Relaxed structures from a DFT study of these cases:
- a 2-atom Au cluster on monolayer 1T-HfS2
- a single Au adatom on monolayer 1T-HfS2
- a 3-atom Au cluster on monolayer 1T-HfS2
- a 4-atom Au cluster on monolayer 1T-HfS2
- a 5-atom Au cluster on monolayer 1T-HfS2
- a 6-atom Au cluster on monolayer 1T-HfS2

They can include metastable forms and reference structures, such as a clean host or a free molecule. Learned potentials proposed many of the starting structures, and made any amorphous part.

A slab (AuHf16S32, net moment 1 μB), relaxed in r2SCAN+rVV10:
49
Lattice="14.534 0 0 7.267 12.5868 0 0 0 21.4" pbc="T T F"
S 3.636 2.097 1.967
S 7.28 2.089 1.981
S 14.522 2.093 1.978
S 5.453 5.246 1.965
S 9.095 5.241 1.991
S 12.712 5.248 1.986
S 16.351 5.247 1.966
S 7.276 8.399 1.991
S 10.899 8.394 2.007
S 14.527 8.401 1.991
S 18.165 8.408 1.978
S 9.086 11.532 1.988
S 12.727 11.531 1.995
S 10.904 2.038 2.069
S 16.404 11.567 2.079
S 19.933 11.57 2.069
Hf 3.633 0.009 3.414
Hf 7.252 0 3.433
Hf 5.451 3.148 3.405
Hf 16.347 3.146 3.401
Hf 9.081 3.159 3.428
Hf 12.716 3.17 3.421
Hf 3.634 6.293 3.405
Hf 7.263 6.289 3.412
Hf 10.899 6.295 3.445
Hf 14.538 6.288 3.413
Hf 5.463 9.428 3.416
Hf 12.711 9.439 3.45
Hf 16.332 9.424 3.424
Hf 7.286 12.58 3.418
Hf 9.082 9.442 3.452
Hf 10.9 0.003 3.604
S 3.63 4.194 4.838
S 1.832 1.058 4.855
S 5.432 1.061 4.859
S 8.981 1.11 4.934
S 12.846 1.128 4.934
S 7.247 4.202 4.856
S 10.898 4.199 4.883
S 14.549 4.206 4.855
S 5.448 7.321 4.853
S 9.072 7.336 4.869
S 12.725 7.334 4.869
S 16.348 7.318 4.855
S 18.164 10.335 4.941
S 7.262 10.488 4.882
S 10.897 10.503 4.872
S 14.531 10.486 4.881
Au 18.373 12.497 6.36

A slab (AuHf16S32, net moment 1 μB), relaxed in r2SCAN+rVV10:
49
Lattice="14.534 0 0 7.267 12.5868 0 0 0 21.4" pbc="T T F"
S 3.645 2.101 1.992
S 7.263 2.102 1.989
S 10.901 2.1 1.967
S 14.536 2.099 1.966
S 5.452 5.243 2.008
S 9.081 5.255 1.995
S 12.717 5.26 1.98
S 16.355 5.254 1.992
S 7.272 8.381 1.993
S 18.168 8.385 1.987
S 9.097 11.528 1.979
S 16.34 11.53 1.978
S 19.986 11.537 1.966
S 10.951 8.421 2.076
S 14.485 8.423 2.066
S 12.72 11.48 2.066
Hf 0.001 0.001 3.405
Hf 3.63 0.017 3.419
Hf 7.27 0.019 3.421
Hf 9.09 3.142 3.414
Hf 12.719 3.146 3.406
Hf 16.346 3.145 3.413
Hf 3.634 6.293 3.447
Hf 10.892 6.28 3.432
Hf 14.544 6.284 3.426
Hf 9.062 9.434 3.425
Hf 16.369 9.429 3.422
Hf 19.982 9.447 3.414
Hf 18.165 12.584 3.401
Hf 5.451 3.145 3.451
Hf 7.263 6.289 3.452
Hf 12.72 9.44 3.596
S 12.714 1.047 4.838
S 5.447 1.046 4.883
S 1.797 1.057 4.854
S 9.099 1.057 4.856
S 3.622 4.189 4.869
S 7.277 4.186 4.873
S 10.901 4.173 4.859
S 14.53 4.175 4.856
S 12.718 7.216 4.934
S 9.081 7.341 4.882
S 16.351 7.339 4.883
S 5.447 7.354 4.871
S 7.246 10.499 4.856
S 18.183 10.498 4.856
S 10.772 10.562 4.939
S 14.659 10.559 4.932
Au 12.736 9.578 6.353

A slab (AuHf16S32), relaxed in r2SCAN+rVV10:
49
Lattice="14.534 0 0 7.267 12.5868 0 0 0 21.4" pbc="T T F"
S 7.159 8.338 1.825
S 7.257 2.086 1.95
S 10.921 2.109 1.94
S 5.413 5.214 1.932
S 9.096 5.25 1.942
S 18.128 8.355 1.907
S 16.341 11.546 1.942
S 14.546 2.084 2.007
S 16.315 5.216 1.986
S 12.706 5.263 1.991
S 14.489 8.397 2.009
S 20.023 11.544 1.972
S 3.621 1.997 2.094
S 10.929 8.465 2.072
S 12.65 11.533 2.135
S 9.165 11.548 2.158
Hf 8.895 9.286 3.172
Hf 19.864 9.401 3.337
Hf 7.298 0.021 3.413
Hf 10.898 0.011 3.369
Hf 5.433 3.122 3.399
Hf 9.091 3.146 3.365
Hf 12.711 3.158 3.422
Hf 7.213 6.205 3.364
Hf 10.89 6.287 3.437
Hf 18.139 6.266 3.402
Hf 16.342 9.44 3.376
Hf 14.518 0.033 3.456
Hf 16.353 3.156 3.459
Hf 14.524 6.283 3.452
Hf 12.804 9.448 3.558
Hf 10.944 12.575 3.723
S 9.116 1.069 4.832
S 7.28 4.206 4.831
S 5.43 7.329 4.795
S 16.358 7.349 4.841
S 9.007 7.352 4.785
S 18.159 10.487 4.813
S 12.681 1.059 4.859
S 5.571 1.15 4.938
S 3.642 4.208 4.87
S 10.875 4.197 4.854
S 14.512 4.197 4.887
S 12.698 7.311 4.911
S 7.062 10.46 4.91
S 14.661 10.521 4.894
S 1.759 1.098 4.978
S 11.534 10.717 5.418
Au 9.296 10.49 5.588

A slab (AuHf16S32), relaxed in r2SCAN+rVV10:
49
Lattice="14.534 0 0 7.267 12.5868 0 0 0 21.4" pbc="T T F"
S 9.083 5.243 1.926
S 7.266 8.391 1.926
S 10.9 8.391 1.924
S 10.908 2.05 2.019
S 3.634 2.097 1.996
S 7.26 2.05 2.018
S 14.533 2.097 1.997
S 5.433 5.234 1.965
S 12.735 5.234 1.966
S 16.35 5.245 1.996
S 14.579 8.408 2.018
S 18.123 8.409 2.019
S 9.083 11.558 1.966
S 12.754 11.568 2.018
S 19.946 11.568 2.02
S 16.352 11.539 2.151
Hf 0.015 0.002 3.433
Hf 3.618 0.002 3.433
Hf 1.817 3.147 3.43
Hf 5.441 3.16 3.432
Hf 9.083 3.201 3.354
Hf 12.726 3.159 3.433
Hf 3.64 6.279 3.432
Hf 7.263 6.291 3.394
Hf 10.903 6.291 3.392
Hf 14.527 6.279 3.433
Hf 5.497 9.413 3.354
Hf 9.083 9.444 3.393
Hf 12.669 9.412 3.352
Hf 7.227 0.023 3.523
Hf 10.941 0.024 3.523
Hf 16.351 9.394 3.523
S 7.275 4.219 4.835
S 10.893 4.22 4.835
S 5.474 7.337 4.836
S 9.085 7.343 4.82
S 12.693 7.338 4.834
S 7.284 10.47 4.835
S 10.885 10.47 4.834
S 1.818 1.047 4.88
S 5.422 1.066 4.917
S 12.748 1.066 4.919
S 3.636 4.197 4.88
S 14.533 4.197 4.88
S 16.351 7.31 4.917
S 9.083 1.258 4.999
S 14.353 10.385 4.998
S 18.348 10.384 5
Au 16.351 11.538 5.63

A slab (AuHf16S32), relaxed in r2SCAN+rVV10:
49
Lattice="14.534 0 0 7.267 12.5868 0 0 0 21.4" pbc="T T F"
S 14.434 2.029 1.822
S 10.853 2.079 1.931
S 12.728 5.254 1.938
S 7.268 8.378 1.942
S 10.92 8.403 1.938
S 19.933 11.521 1.91
S 9.068 5.24 1.95
S 18.151 8.348 2.012
S 14.544 8.373 1.99
S 16.309 11.52 1.986
S 9.109 11.568 1.971
S 12.712 11.556 2.007
S 7.174 2.136 2.095
S 5.413 5.188 2.136
S 16.431 5.232 2.074
S 3.684 2.164 2.155
Hf 16.122 3.058 3.169
Hf 21.705 12.502 3.336
Hf 9.055 3.145 3.4
Hf 12.612 3.146 3.36
Hf 7.302 6.31 3.413
Hf 10.903 6.3 3.364
Hf 14.522 6.288 3.435
Hf 5.445 9.431 3.379
Hf 9.093 9.432 3.368
Hf 12.722 9.428 3.421
Hf 18.127 12.576 3.405
Hf 16.335 9.438 3.455
Hf 10.922 12.557 3.453
Hf 14.543 12.584 3.461
Hf 3.681 6.361 3.56
Hf 5.465 3.19 3.724
S 12.697 1.04 4.794
S 14.503 4.123 4.782
S 10.917 4.202 4.83
S 9.117 7.361 4.834
S 7.261 10.486 4.813
S 18.176 10.492 4.844
S 1.69 0.893 4.906
S 9.098 1.05 4.872
S 7.416 4.25 4.939
S 12.705 7.32 4.853
S 16.314 7.339 4.911
S 5.541 7.436 4.895
S 10.89 10.456 4.858
S 14.523 10.468 4.889
S 5.464 0.973 4.979
S 4.156 4.633 5.423
Au 2.839 2.809 5.58

A slab (AuHf16S32), relaxed in PBEsol:
49
Lattice="14.3895 0 0 7.1948 12.4617 0 0 0 21.1873" pbc="T T F"
S 3.6 2.075 1.947
S 14.387 2.075 1.947
S 5.376 5.181 1.917
S 8.994 5.188 1.878
S 12.611 5.181 1.917
S 16.188 5.196 1.947
S 7.191 8.31 1.878
S 10.796 8.31 1.878
S 8.993 11.446 1.917
S 7.188 2.023 1.981
S 10.799 2.023 1.98
S 14.44 8.329 1.98
S 17.936 8.329 1.98
S 12.634 11.457 1.98
S 19.742 11.456 1.98
S 16.188 11.423 2.123
Hf 8.993 3.167 3.319
Hf 5.44 9.32 3.319
Hf 12.546 9.32 3.319
Hf 0.017 0.002 3.395
Hf 3.581 0.002 3.395
Hf 1.799 3.115 3.387
Hf 5.386 3.129 3.395
Hf 12.601 3.129 3.395
Hf 3.604 6.215 3.395
Hf 7.191 6.229 3.351
Hf 10.796 6.228 3.352
Hf 14.383 6.215 3.395
Hf 8.993 9.351 3.352
Hf 7.152 0.024 3.504
Hf 10.834 0.024 3.503
Hf 16.188 9.297 3.504
S 7.202 4.18 4.806
S 10.785 4.18 4.806
S 5.422 7.262 4.806
S 8.993 7.269 4.787
S 12.565 7.262 4.806
S 7.214 10.366 4.806
S 10.773 10.366 4.806
S 1.798 1.04 4.85
S 5.357 1.061 4.895
S 12.629 1.061 4.894
S 3.596 4.153 4.851
S 14.391 4.153 4.85
S 16.188 7.224 4.895
S 8.994 1.264 4.99
S 14.195 10.272 4.99
S 18.182 10.272 4.99
Au 16.189 11.423 5.565

A slab (AuHf16S32), relaxed in rev-vdW-DF2:
49
Lattice="14.5171 0 0 7.2586 12.5722 0 0 0 21.3752" pbc="T T F"
S 5.424 5.227 1.948
S 9.073 5.24 1.901
S 12.722 5.227 1.948
S 7.26 8.381 1.901
S 10.886 8.381 1.901
S 9.073 11.548 1.948
S 7.249 2.042 2.005
S 10.898 2.042 2.004
S 3.63 2.095 1.98
S 14.516 2.095 1.98
S 16.332 5.239 1.98
S 14.569 8.4 2.004
S 18.095 8.4 2.005
S 12.744 11.56 2.004
S 19.92 11.56 2.005
S 16.332 11.525 2.146
Hf 9.073 3.199 3.34
Hf 5.492 9.401 3.34
Hf 12.653 9.401 3.339
Hf 0.015 0.002 3.43
Hf 3.613 0.002 3.429
Hf 1.815 3.143 3.427
Hf 5.434 3.156 3.429
Hf 12.712 3.156 3.43
Hf 3.636 6.271 3.429
Hf 7.255 6.284 3.385
Hf 10.891 6.284 3.385
Hf 14.511 6.271 3.429
Hf 9.073 9.433 3.385
Hf 7.219 0.023 3.532
Hf 10.927 0.023 3.53
Hf 16.332 9.383 3.532
S 7.269 4.216 4.84
S 10.877 4.216 4.84
S 5.471 7.33 4.84
S 9.073 7.334 4.824
S 12.676 7.331 4.84
S 7.275 10.456 4.84
S 10.872 10.455 4.84
S 1.815 1.046 4.89
S 5.411 1.067 4.931
S 12.735 1.067 4.931
S 3.631 4.192 4.89
S 14.516 4.192 4.89
S 16.332 7.296 4.931
S 9.073 1.273 5.011
S 14.322 10.364 5.011
S 18.341 10.364 5.011
Au 16.332 11.525 5.653

A slab (Au2Hf16S32), relaxed in r2SCAN+rVV10:
50
Lattice="14.534 0 0 7.267 12.5868 0 0 0 21.4" pbc="T T F"
S 9.126 5.28 1.845
S 7.319 8.41 1.845
S 7.237 2.034 1.931
S 5.419 5.226 1.867
S 10.941 8.415 1.948
S 18.097 8.398 1.931
S 3.597 2.085 1.968
S 12.738 5.203 1.994
S 16.321 5.22 1.968
S 14.575 8.425 2.046
S 9.058 11.577 1.994
S 12.768 11.556 2.046
S 14.498 2.077 2.055
S 10.948 1.921 2.19
S 19.855 11.668 2.19
S 16.438 11.588 2.304
Hf 9.084 3.186 3.231
Hf 5.483 9.421 3.23
Hf 7.26 6.29 3.273
Hf 3.633 0.012 3.424
Hf 16.338 3.139 3.443
Hf 5.446 3.162 3.352
Hf 3.645 6.282 3.352
Hf 10.906 6.289 3.383
Hf 14.544 6.287 3.424
Hf 9.082 9.447 3.384
Hf 12.685 9.421 3.407
Hf 7.266 0.047 3.546
Hf 12.698 3.157 3.492
Hf 16.39 9.416 3.547
Hf 7.266 12.565 3.492
Hf 18.115 12.557 4.026
S 7.263 4.247 4.725
S 5.492 7.313 4.725
S 3.661 4.211 4.816
S 10.841 4.238 4.824
S 9.056 7.326 4.763
S 12.697 7.33 4.843
S 7.274 10.416 4.824
S 10.88 10.478 4.842
S 1.847 1.054 4.894
S 5.404 1.109 4.882
S 8.892 1.369 4.923
S 14.553 4.22 4.894
S 16.38 7.273 4.882
S 18.35 10.163 4.923
S 14.455 10.444 4.999
S 12.864 1.134 5.095
Au 16.149 11.42 6.328
Au 11.06 0.092 6.783

A slab (Au2Hf16S32), relaxed in r2SCAN+rVV10:
50
Lattice="14.534 0 0 7.267 12.5868 0 0 0 21.4" pbc="T T F"
S 7.223 2.134 1.843
S 9.031 5.265 1.844
S 10.932 2.079 1.865
S 5.408 5.268 1.949
S 12.788 5.251 1.931
S 16.381 11.472 1.931
S 3.612 2.057 1.994
S 14.564 2.073 1.969
S 16.31 5.279 2.047
S 7.291 8.431 1.995
S 18.116 8.41 2.048
S 20.02 11.523 1.969
S 9.119 11.517 2.059
S 11.026 8.521 2.188
S 12.668 11.363 2.187
S 14.449 8.441 2.302
Hf 7.269 0.039 3.23
Hf 10.868 6.273 3.231
Hf 9.09 3.143 3.268
Hf 10.905 0.015 3.35
Hf 5.445 3.142 3.383
Hf 12.706 3.135 3.35
Hf 16.341 3.142 3.425
Hf 3.665 6.275 3.411
Hf 7.268 6.3 3.382
Hf 19.984 9.451 3.426
Hf 7.279 12.58 3.445
Hf 3.652 0.011 3.493
Hf 14.495 6.27 3.548
Hf 9.083 9.418 3.496
Hf 16.352 9.487 3.551
Hf 12.768 9.41 4.012
S 9.089 1.101 4.723
S 10.858 4.165 4.724
S 5.511 1.09 4.823
S 12.69 1.065 4.816
S 3.654 4.182 4.844
S 7.296 4.179 4.761
S 5.472 7.331 4.844
S 9.078 7.268 4.824
S 1.798 1.073 4.896
S 14.505 4.125 4.882
S 12.537 7.018 4.921
S 7.236 10.494 4.897
S 18.214 10.55 4.883
S 14.724 10.809 4.921
S 16.427 7.297 5.004
S 10.756 10.573 5.098
Au 14.739 8.275 6.348
Au 12.553 9.535 6.768

A slab (Au2Hf16S32), relaxed in r2SCAN+rVV10:
50
Lattice="14.534 0 0 7.267 12.5868 0 0 0 21.4" pbc="T T F"
S 3.631 2.093 1.978
S 7.273 2.095 1.969
S 10.925 2.084 2.004
S 5.455 5.242 1.963
S 9.089 5.24 1.968
S 16.347 5.238 1.986
S 12.731 5.26 1.973
S 7.27 8.396 1.978
S 10.898 8.4 1.982
S 14.537 8.389 1.993
S 18.171 8.398 1.986
S 12.707 11.536 1.982
S 16.344 11.518 1.973
S 14.534 2.014 2.102
S 9.008 11.582 2.1
S 20.057 11.58 2.102
Hf 7.25 0.006 3.416
Hf 1.826 3.147 3.428
Hf 5.452 3.144 3.404
Hf 9.084 3.147 3.42
Hf 12.731 3.206 3.391
Hf 3.647 6.285 3.403
Hf 7.27 6.293 3.404
Hf 10.886 6.305 3.416
Hf 14.545 6.302 3.439
Hf 5.454 9.431 3.428
Hf 9.087 9.445 3.428
Hf 12.715 9.441 3.432
Hf 16.349 9.426 3.439
Hf 18.123 12.545 3.391
Hf 10.898 12.582 3.428
Hf 14.531 0.002 3.733
S 9.065 1.045 4.847
S 7.269 4.195 4.844
S 10.894 4.214 4.846
S 1.932 1.11 4.932
S 5.466 1.057 4.856
S 12.558 1.141 4.932
S 3.654 4.204 4.853
S 14.533 4.204 4.871
S 5.453 7.32 4.852
S 9.084 7.325 4.856
S 12.714 7.341 4.857
S 16.365 7.334 4.864
S 7.272 10.358 4.932
S 10.911 10.483 4.873
S 14.534 10.493 4.857
S 18.16 10.486 4.871
Au 13.944 0.34 6.608
Au 8.166 12.065 8.396

A slab (Au2Hf16S32), relaxed in r2SCAN+rVV10:
50
Lattice="14.534 0 0 7.267 12.5868 0 0 0 21.4" pbc="T T F"
S 7.265 2.094 1.98
S 10.906 2.095 1.969
S 14.557 2.084 2.002
S 5.447 5.238 1.988
S 9.088 5.242 1.965
S 12.723 5.241 1.969
S 16.365 5.261 1.973
S 7.272 8.398 1.987
S 10.902 8.396 1.981
S 14.531 8.401 1.982
S 18.171 8.389 1.993
S 16.341 11.536 1.982
S 19.978 11.518 1.972
S 3.636 2.017 2.097
S 9.154 11.577 2.096
S 12.643 11.582 2.097
Hf 10.883 0.006 3.416
Hf 5.46 3.147 3.431
Hf 9.086 3.145 3.406
Hf 12.718 3.146 3.419
Hf 16.364 3.206 3.39
Hf 3.645 6.302 3.44
Hf 7.28 6.286 3.405
Hf 10.904 6.293 3.406
Hf 14.52 6.305 3.416
Hf 5.449 9.426 3.439
Hf 9.088 9.432 3.431
Hf 12.72 9.445 3.428
Hf 16.349 9.441 3.431
Hf 21.757 12.545 3.39
Hf 14.532 12.582 3.429
Hf 3.63 0.001 3.722
S 12.699 1.045 4.846
S 10.903 4.194 4.845
S 14.528 4.213 4.846
S 1.661 1.139 4.927
S 5.56 1.106 4.931
S 9.099 1.056 4.857
S 3.631 4.202 4.871
S 7.287 4.204 4.855
S 5.463 7.335 4.865
S 9.086 7.32 4.855
S 12.718 7.325 4.856
S 16.347 7.341 4.858
S 10.906 10.364 4.932
S 7.258 10.487 4.872
S 14.544 10.483 4.873
S 18.167 10.493 4.858
Au 3.033 0.346 6.615
Au 11.771 12.086 8.426

A slab (Au2Hf16S32), relaxed in PBEsol:
50
Lattice="14.3895 0 0 7.1948 12.4617 0 0 0 21.1873" pbc="T T F"
S 7.152 2.114 1.791
S 10.828 2.056 1.818
S 8.94 5.211 1.791
S 3.57 2.032 1.946
S 14.419 2.051 1.923
S 5.354 5.217 1.888
S 12.685 5.211 1.902
S 7.22 8.354 1.946
S 16.219 11.333 1.902
S 19.823 11.41 1.924
S 16.126 5.235 2.012
S 17.919 8.34 2.012
S 9.03 11.402 2.015
S 10.932 8.451 2.147
S 12.537 11.23 2.147
S 14.31 8.354 2.283
Hf 7.199 0.037 3.176
Hf 9 3.112 3.227
Hf 10.762 6.208 3.175
Hf 10.796 0.015 3.313
Hf 5.39 3.109 3.337
Hf 12.579 3.105 3.312
Hf 7.197 6.239 3.337
Hf 16.18 3.113 3.384
Hf 3.631 6.211 3.352
Hf 19.783 9.355 3.384
Hf 7.206 12.455 3.411
Hf 3.614 0.014 3.462
Hf 8.99 9.325 3.462
Hf 14.354 6.213 3.566
Hf 16.186 9.386 3.567
Hf 12.639 9.318 3.97
S 8.994 1.091 4.691
S 7.225 4.136 4.723
S 10.747 4.127 4.691
S 5.464 1.083 4.786
S 12.561 1.056 4.789
S 3.623 4.142 4.805
S 8.989 7.189 4.786
S 5.419 7.253 4.806
S 1.778 1.065 4.869
S 14.359 4.067 4.867
S 12.38 6.931 4.917
S 7.162 10.389 4.869
S 18.047 10.454 4.867
S 14.576 10.737 4.917
S 16.302 7.204 5.004
S 10.63 10.478 5.078
Au 14.543 8.22 6.165
Au 12.368 9.474 6.692

A slab (Au2Hf16S32), relaxed in rev-vdW-DF2:
50
Lattice="14.5171 0 0 7.2586 12.5722 0 0 0 21.3752" pbc="T T F"
S 7.217 2.132 1.826
S 9.021 5.256 1.826
S 10.92 2.076 1.851
S 12.779 5.247 1.918
S 5.406 5.26 1.924
S 16.363 11.453 1.919
S 3.607 2.055 1.973
S 14.545 2.07 1.952
S 16.283 5.275 2.029
S 7.282 8.421 1.974
S 18.09 8.406 2.029
S 9.106 11.505 2.037
S 19.997 11.513 1.952
S 11.025 8.517 2.176
S 12.654 11.338 2.176
S 14.426 8.434 2.298
Hf 7.26 0.038 3.219
Hf 10.856 6.266 3.219
Hf 10.892 0.016 3.349
Hf 9.08 3.139 3.267
Hf 12.691 3.132 3.349
Hf 5.439 3.137 3.377
Hf 16.322 3.138 3.417
Hf 3.665 6.266 3.392
Hf 7.261 6.293 3.377
Hf 19.96 9.44 3.418
Hf 7.271 12.565 3.442
Hf 3.648 0.013 3.484
Hf 9.072 9.406 3.485
Hf 14.479 6.264 3.556
Hf 16.331 9.474 3.557
Hf 12.753 9.4 4.029
S 9.076 1.099 4.734
S 10.845 4.163 4.734
S 5.505 1.089 4.828
S 12.675 1.064 4.827
S 3.65 4.179 4.846
S 7.287 4.174 4.768
S 5.464 7.321 4.846
S 9.068 7.26 4.828
S 1.797 1.073 4.902
S 14.489 4.117 4.894
S 12.513 7.003 4.939
S 7.228 10.479 4.902
S 18.197 10.538 4.894
S 14.708 10.806 4.939
S 16.423 7.281 5.009
S 10.733 10.566 5.101
Au 14.727 8.261 6.36
Au 12.525 9.531 6.806

A slab (Au2Hf16S32), relaxed in PBEsol:
50
Lattice="14.3895 0 0 7.1948 12.4617 0 0 0 21.1873" pbc="T T F"
S 3.594 2.07 1.939
S 7.202 2.075 1.928
S 5.402 5.189 1.921
S 8.999 5.187 1.928
S 12.604 5.208 1.931
S 16.185 5.185 1.941
S 7.199 8.314 1.939
S 10.786 8.317 1.941
S 14.391 8.307 1.947
S 17.992 8.314 1.941
S 12.58 11.424 1.941
S 16.181 11.404 1.931
S 14.391 1.993 2.05
S 10.818 2.062 1.965
S 19.859 11.464 2.05
S 8.919 11.466 2.052
Hf 7.177 0.005 3.383
Hf 1.807 3.117 3.395
Hf 5.398 3.113 3.372
Hf 8.994 3.115 3.39
Hf 12.606 3.173 3.359
Hf 3.61 6.223 3.366
Hf 7.198 6.23 3.372
Hf 10.779 6.243 3.382
Hf 14.401 6.24 3.402
Hf 5.399 9.338 3.395
Hf 12.588 9.348 3.395
Hf 16.186 9.332 3.402
Hf 8.995 9.353 3.399
Hf 17.945 12.42 3.359
Hf 10.787 12.457 3.399
Hf 14.384 0.003 3.674
S 5.411 1.048 4.833
S 8.977 1.034 4.823
S 3.617 4.163 4.827
S 7.196 4.153 4.821
S 10.788 4.17 4.823
S 14.389 4.163 4.844
S 5.398 7.248 4.827
S 8.993 7.252 4.833
S 12.588 7.268 4.831
S 16.203 7.261 4.836
S 10.804 10.378 4.849
S 14.389 10.388 4.831
S 17.979 10.38 4.844
S 1.905 1.099 4.91
S 12.441 1.125 4.909
S 7.195 10.262 4.91
Au 13.843 0.314 6.546
Au 7.973 12.007 8.496

A slab (Au2Hf16S32), relaxed in rev-vdW-DF2:
50
Lattice="14.5171 0 0 7.2586 12.5722 0 0 0 21.3752" pbc="T T F"
S 5.45 5.235 1.947
S 3.627 2.091 1.961
S 7.266 2.093 1.955
S 10.912 2.082 1.989
S 9.079 5.233 1.955
S 16.328 5.233 1.968
S 12.717 5.256 1.957
S 7.261 8.386 1.961
S 10.885 8.389 1.965
S 14.52 8.38 1.976
S 18.149 8.388 1.968
S 12.694 11.523 1.965
S 16.323 11.503 1.957
S 14.517 2.008 2.082
S 8.996 11.569 2.08
S 20.037 11.568 2.082
Hf 7.241 0.007 3.414
Hf 1.823 3.145 3.422
Hf 5.446 3.14 3.402
Hf 9.074 3.143 3.421
Hf 12.718 3.204 3.383
Hf 3.643 6.278 3.398
Hf 7.262 6.286 3.402
Hf 10.873 6.298 3.414
Hf 14.529 6.295 3.437
Hf 5.447 9.421 3.422
Hf 9.076 9.436 3.421
Hf 12.7 9.431 3.427
Hf 16.33 9.414 3.437
Hf 18.101 12.529 3.383
Hf 10.884 12.566 3.421
Hf 14.514 0.002 3.73
S 9.057 1.042 4.857
S 1.929 1.109 4.941
S 5.457 1.055 4.866
S 12.546 1.139 4.939
S 3.648 4.199 4.861
S 7.259 4.19 4.855
S 10.884 4.207 4.857
S 14.516 4.198 4.879
S 5.446 7.313 4.861
S 9.073 7.318 4.866
S 12.699 7.333 4.867
S 16.348 7.325 4.874
S 7.263 10.347 4.941
S 10.898 10.471 4.88
S 14.516 10.48 4.867
S 18.14 10.474 4.879
Au 13.934 0.336 6.639
Au 8.067 12.101 8.562

A slab (Au3Hf16S32), relaxed in r2SCAN+rVV10:
51
Lattice="14.534 0 0 7.267 12.5868 0 0 0 21.4" pbc="T T F"
S 3.631 2.1 2.007
S 7.293 2.077 1.998
S 10.9 2.093 2.02
S 14.521 2.094 1.981
S 5.444 5.239 1.993
S 9.091 5.238 2.002
S 12.721 5.242 2.017
S 16.348 5.259 1.981
S 7.261 8.395 1.991
S 10.91 8.389 2.002
S 14.538 8.395 2.02
S 18.153 8.435 1.977
S 9.086 11.546 1.994
S 12.748 11.525 1.999
S 16.344 11.542 2.032
S 19.939 11.529 1.977
Hf 5.502 3.121 3.396
Hf 16.311 3.169 3.358
Hf 7.272 6.295 3.424
Hf 10.9 6.295 3.444
Hf 18.173 6.369 3.374
Hf 5.45 9.439 3.446
Hf 9.085 9.434 3.425
Hf 21.738 12.543 3.373
Hf 10.949 12.553 3.398
Hf 10.884 0.003 3.474
Hf 12.706 3.148 3.456
Hf 9.094 3.153 3.458
Hf 14.528 6.303 3.455
Hf 12.718 9.427 3.46
Hf 16.339 9.452 3.474
Hf 14.546 12.578 3.483
S 1.79 1.003 4.838
S 3.661 4.242 4.838
S 12.736 1.039 4.879
S 5.431 1.06 4.879
S 9.084 1.057 4.917
S 7.259 4.199 4.875
S 10.908 4.198 4.901
S 14.561 4.179 4.879
S 5.445 7.34 4.868
S 9.077 7.346 4.873
S 12.719 7.334 4.902
S 16.369 7.331 4.88
S 7.266 10.496 4.867
S 10.894 10.495 4.877
S 14.527 10.485 4.918
S 18.175 10.485 4.9
Au 1.881 1.547 7.059
Au 3.231 3.883 7.058
Au 2.372 2.822 9.252

A slab (Au3Hf16S32), relaxed in r2SCAN+rVV10:
51
Lattice="14.534 0 0 7.267 12.5868 0 0 0 21.4" pbc="T T F"
S 12.71 5.218 1.92
S 16.368 11.558 1.92
S 3.637 2.107 2.038
S 7.237 2.143 1.967
S 10.902 2.096 1.957
S 14.563 2.079 2.015
S 9.028 5.246 1.967
S 16.395 5.25 2.039
S 18.184 8.349 2.038
S 7.26 8.383 2.038
S 10.879 8.425 1.989
S 14.526 8.396 1.956
S 12.678 11.54 1.989
S 20.014 11.522 2.016
S 5.433 5.254 2.055
S 9.116 11.519 2.075
Hf 7.27 0.036 3.344
Hf 10.87 6.273 3.342
Hf 14.501 6.261 3.346
Hf 16.362 9.484 3.345
Hf 10.911 0.009 3.406
Hf 9.089 3.143 3.407
Hf 12.714 3.131 3.407
Hf 12.726 9.436 3.403
Hf 3.65 0.049 3.47
Hf 5.458 3.149 3.493
Hf 16.341 3.149 3.48
Hf 3.675 6.269 3.519
Hf 7.269 6.284 3.494
Hf 9.049 9.402 3.469
Hf 19.976 9.448 3.48
Hf 7.278 12.581 3.477
S 9.079 1.045 4.827
S 10.901 4.201 4.826
S 12.688 7.272 4.789
S 14.58 10.55 4.79
S 5.494 1.032 4.895
S 1.823 1.055 4.921
S 12.703 1.058 4.874
S 3.632 4.185 4.939
S 7.297 4.178 4.907
S 14.506 4.219 4.863
S 5.458 7.349 4.939
S 9.122 7.314 4.894
S 16.291 7.377 4.907
S 7.266 10.482 4.921
S 18.133 10.502 4.863
S 10.912 10.484 4.968
Au 12.486 9.57 6.505
Au 15.006 8.117 6.733
Au 13.614 8.915 8.73

A slab (Au3Hf16S32), relaxed in PBEsol:
51
Lattice="14.3895 0 0 7.1948 12.4617 0 0 0 21.1873" pbc="T T F"
S 14.383 2.074 1.947
S 16.188 5.201 1.947
S 7.188 8.312 1.941
S 17.971 8.352 1.933
S 19.739 11.415 1.932
S 3.59 2.081 1.976
S 7.22 2.056 1.956
S 10.793 2.072 1.973
S 5.384 5.183 1.953
S 9 5.184 1.951
S 12.597 5.189 1.97
S 10.803 8.306 1.952
S 14.395 8.31 1.974
S 8.996 11.438 1.953
S 12.621 11.412 1.956
S 16.181 11.427 1.985
Hf 16.15 3.137 3.344
Hf 17.992 6.308 3.343
Hf 21.52 12.417 3.342
Hf 10.775 0.004 3.437
Hf 5.449 3.09 3.369
Hf 9.005 3.122 3.42
Hf 12.579 3.117 3.421
Hf 7.2 6.233 3.383
Hf 10.791 6.232 3.401
Hf 14.383 6.241 3.421
Hf 5.396 9.345 3.408
Hf 8.994 9.339 3.384
Hf 12.591 9.332 3.421
Hf 16.177 9.359 3.437
Hf 10.841 12.427 3.37
Hf 14.403 12.453 3.448
S 1.77 0.982 4.829
S 3.632 4.207 4.829
S 7.191 4.161 4.847
S 5.395 7.268 4.84
S 8.987 7.273 4.841
S 7.195 10.387 4.84
S 10.784 10.385 4.848
S 5.38 1.048 4.854
S 8.994 1.048 4.889
S 12.606 1.029 4.853
S 14.41 4.142 4.858
S 10.798 4.16 4.872
S 12.588 7.261 4.872
S 16.204 7.261 4.853
S 14.381 10.379 4.89
S 17.994 10.38 4.872
Au 1.867 1.526 7.032
Au 3.208 3.847 7.031
Au 2.365 2.787 9.227
